Relaxed point defects in Zr5C4 (R-3m)

Each is one defect in a periodic cell, named by the atoms that it adds and removes. Nearby atoms may have rearranged, and its site needn't be the most stable one. Unless it was free, the lattice is the bulk crystal's, which may come from another functional.

Be in place of one C atom (BeC35Zr45), relaxed in r2SCAN:
81
Lattice="-5.0222 -8.6987 0 10.0444 0 0 0 3.8661 13.4991" pbc="T T T"
Zr 0 -0.001 0.002
C -3.349 -7.732 1.373
C 0 -7.731 1.36
C 3.349 -7.732 1.373
C -1.673 -4.833 1.36
C 1.673 -4.833 1.36
C 5.022 -4.834 1.36
C 0 -1.932 1.373
C 3.347 -1.933 1.359
C 6.697 -1.933 1.359
Zr -1.673 -6.765 2.633
Zr 1.673 -6.765 2.633
Zr 5.022 -6.715 2.622
Zr 0 -3.867 2.633
Zr 3.345 -3.868 2.646
Zr 6.699 -3.868 2.646
Zr 1.718 -0.993 2.623
Zr 5.022 -0.963 2.646
Zr 8.326 -0.993 2.623
C -3.334 -5.776 4.121
C 0 -5.8 4.111
C 3.334 -5.776 4.121
C -1.688 -2.925 4.12
C 1.688 -2.925 4.12
C 5.022 -2.9 4.143
C 3.376 0 4.12
C 6.668 0 4.12
Be 0 0 4.258
Zr 5.022 -4.857 5.275
Zr -1.671 -4.834 5.277
Zr 1.671 -4.834 5.277
Zr 3.328 -1.922 5.275
Zr 6.717 -1.922 5.275
Zr 5.022 0.969 5.276
Zr 0 -2.078 5.376
Zr 1.8 1.038 5.375
Zr 8.244 1.038 5.375
Zr -3.35 -5.794 8.223
Zr 0 -5.798 8.202
Zr 3.35 -5.794 8.223
Zr -1.678 -2.9 8.221
Zr 1.678 -2.9 8.221
Zr 5.022 -2.901 8.216
Zr 0 -0.001 8.173
Zr 3.351 -0.003 8.222
Zr 6.694 -0.003 8.222
C -1.672 -4.834 9.367
C 1.672 -4.834 9.367
C 5.022 -4.829 9.375
C 0 -1.927 9.371
C 3.352 -1.934 9.372
C 6.693 -1.934 9.372
C 1.67 0.965 9.368
C 5.022 0.969 9.366
C 8.375 0.965 9.368
Zr 0 -3.863 10.847
Zr -1.668 -0.965 10.843
Zr 1.668 -0.965 10.843
Zr 0 1.929 10.848
Zr 3.348 1.934 10.85
Zr 6.697 1.934 10.85
Zr -3.349 -3.866 10.856
Zr 3.349 -3.866 10.856
Zr 5.022 -0.967 10.853
C -1.676 -2.901 12.129
C 1.676 -2.901 12.129
C 5.022 -2.899 12.132
C 0 0.003 12.128
C 3.35 0.002 12.129
C 6.695 0.002 12.129
C 1.674 2.9 12.131
C 5.022 2.898 12.129
C 8.37 2.9 12.131
Zr -1.67 -4.829 13.487
Zr 1.67 -4.829 13.487
Zr -3.342 -1.931 13.486
Zr 0 -1.933 13.491
Zr 3.342 -1.931 13.486
Zr -1.673 0.962 13.486
Zr 1.673 0.962 13.486
Zr 5.022 0.967 13.493

Mn in place of one Zr atom (C36MnZr44, net moment 4.9 μB), relaxed in r2SCAN:
81
Lattice="-5.0222 -8.6987 0 10.0444 0 0 0 3.8661 13.4991" pbc="T T T"
Zr -3.347 -5.799 -0.001
Zr 0 -5.8 0.004
Zr 3.347 -5.799 -0.001
Zr -1.674 -2.899 0.003
Zr 1.674 -2.899 0.003
Zr 5.022 -2.901 0.001
Zr 0 -0.002 0.002
Zr 3.347 0.001 0.002
Zr 6.698 0.001 0.002
C -3.35 -7.733 1.369
C 0 -7.732 1.363
C 3.35 -7.733 1.369
C -1.673 -4.833 1.364
C 1.673 -4.833 1.364
C 5.022 -4.834 1.365
C 0 -1.931 1.37
C 3.347 -1.932 1.364
C 6.697 -1.932 1.364
Zr 0 -3.865 2.648
Zr 3.345 -3.869 2.643
Zr 6.699 -3.869 2.643
Zr 5.022 -0.963 2.642
Zr -1.676 -6.766 2.65
Zr 1.676 -6.766 2.65
Zr 5.022 -6.765 2.652
Zr 1.673 -0.966 2.653
Zr 8.371 -0.966 2.653
C -3.349 -5.803 4.132
C 0 -5.799 4.136
C 3.349 -5.803 4.132
C -1.671 -2.897 4.133
C 1.671 -2.897 4.133
C 5.022 -2.9 4.111
C 3.344 0.002 4.134
C 6.7 0.002 4.134
C 0 0 4.165
Zr -1.675 -4.831 5.289
Zr 1.675 -4.831 5.289
Zr 5.022 -4.823 5.276
Zr 0 -1.936 5.308
Zr 3.356 -1.939 5.275
Zr 6.688 -1.939 5.275
Zr 1.674 0.968 5.308
Zr 5.022 0.966 5.288
Zr 8.37 0.968 5.308
Zr -3.367 -5.832 8.212
Zr 0 -5.799 8.212
Zr 3.367 -5.832 8.212
Zr -1.655 -2.867 8.212
Zr 1.655 -2.867 8.212
Zr 5.022 -2.899 8.206
Zr 3.31 0 8.212
Zr 6.734 0 8.212
Mn 0 0 8.336
C -1.676 -4.832 9.345
C 1.676 -4.832 9.345
C 5.022 0.964 9.345
C 5.022 -4.84 9.361
C 0 -1.941 9.37
C 3.341 -1.929 9.361
C 6.703 -1.929 9.361
C 1.682 0.971 9.37
C 8.363 0.971 9.37
Zr -1.66 -0.959 10.843
Zr 1.66 -0.959 10.843
Zr 0 1.917 10.843
Zr -3.347 -3.867 10.852
Zr 0 -3.857 10.853
Zr 3.347 -3.867 10.852
Zr 5.022 -0.964 10.852
Zr 3.341 1.929 10.853
Zr 6.704 1.929 10.853
C -1.676 -2.902 12.124
C 1.676 -2.902 12.124
C 5.022 -2.9 12.122
C 0 0.001 12.116
C 3.35 0 12.125
C 6.694 0 12.125
C 1.675 2.902 12.125
C 5.022 2.9 12.116
C 8.37 2.902 12.125

Mn in place of one C atom (C35MnZr45, net moment 1.4 μB), relaxed in r2SCAN:
81
Lattice="-5.0222 -8.6987 0 10.0444 0 0 0 3.8661 13.4991" pbc="T T T"
C 0 -7.727 1.349
C -1.669 -4.834 1.349
C 1.669 -4.834 1.349
C -3.346 -7.731 1.378
C 3.346 -7.731 1.378
C 5.022 -4.848 1.361
C 0 -1.936 1.376
C 3.334 -1.925 1.359
C 6.71 -1.925 1.359
Zr -1.672 -6.764 2.611
Zr 1.672 -6.764 2.611
Zr 5.022 -6.738 2.645
Zr 0 -3.868 2.61
Zr 3.349 -3.865 2.621
Zr 6.695 -3.865 2.621
Zr 1.697 -0.98 2.647
Zr 5.022 -0.967 2.621
Zr 8.347 -0.98 2.647
C -3.347 -5.754 4.094
C 0 -5.799 4.127
C 3.347 -5.754 4.094
C -1.713 -2.923 4.094
C 1.713 -2.923 4.094
C 5.022 -2.899 4.117
C 3.388 -0.021 4.094
C 6.656 -0.021 4.094
Mn 0 -0.002 4.87
Zr -1.696 -4.82 5.246
Zr 1.696 -4.82 5.246
Zr 5.022 0.942 5.246
Zr 5.022 -4.838 5.267
Zr 3.343 -1.93 5.267
Zr 6.701 -1.93 5.267
Zr 0 -2.152 5.402
Zr 1.862 1.076 5.4
Zr 8.182 1.076 5.4
Zr 0 -0.003 8.089
Zr -3.343 -5.781 8.229
Zr 0 -5.798 8.221
Zr 3.343 -5.781 8.229
Zr -1.686 -2.913 8.227
Zr 1.686 -2.913 8.227
Zr 5.022 -2.9 8.204
Zr 3.366 -0.005 8.228
Zr 6.679 -0.005 8.228
C 0 -1.934 9.345
C 1.675 0.968 9.339
C 8.37 0.968 9.339
C -1.669 -4.837 9.376
C 1.669 -4.837 9.376
C 5.022 -4.827 9.373
C 3.353 -1.936 9.374
C 6.691 -1.936 9.374
C 5.022 0.973 9.374
Zr 0 -3.859 10.845
Zr -1.664 -0.963 10.821
Zr 1.664 -0.963 10.821
Zr 5.022 -0.972 10.849
Zr 0 1.924 10.83
Zr 3.343 1.931 10.846
Zr 6.702 1.931 10.846
Zr -3.352 -3.865 10.855
Zr 3.352 -3.865 10.855
C -1.676 -2.899 12.122
C 1.676 -2.899 12.122
C 5.022 -2.901 12.132
C 0 0.004 12.109
C 3.347 0.001 12.129
C 6.697 0.001 12.129
C 1.671 2.899 12.128
C 5.022 2.898 12.127
C 8.373 2.899 12.128
Zr -1.675 -4.831 13.478
Zr 1.675 -4.831 13.478
Zr 0 -1.931 13.474
Zr 3.344 -1.931 13.476
Zr 6.7 -1.931 13.476
Zr 1.672 0.965 13.474
Zr 5.022 0.965 13.474
Zr 8.372 0.965 13.474
Zr 0 3.862 13.497
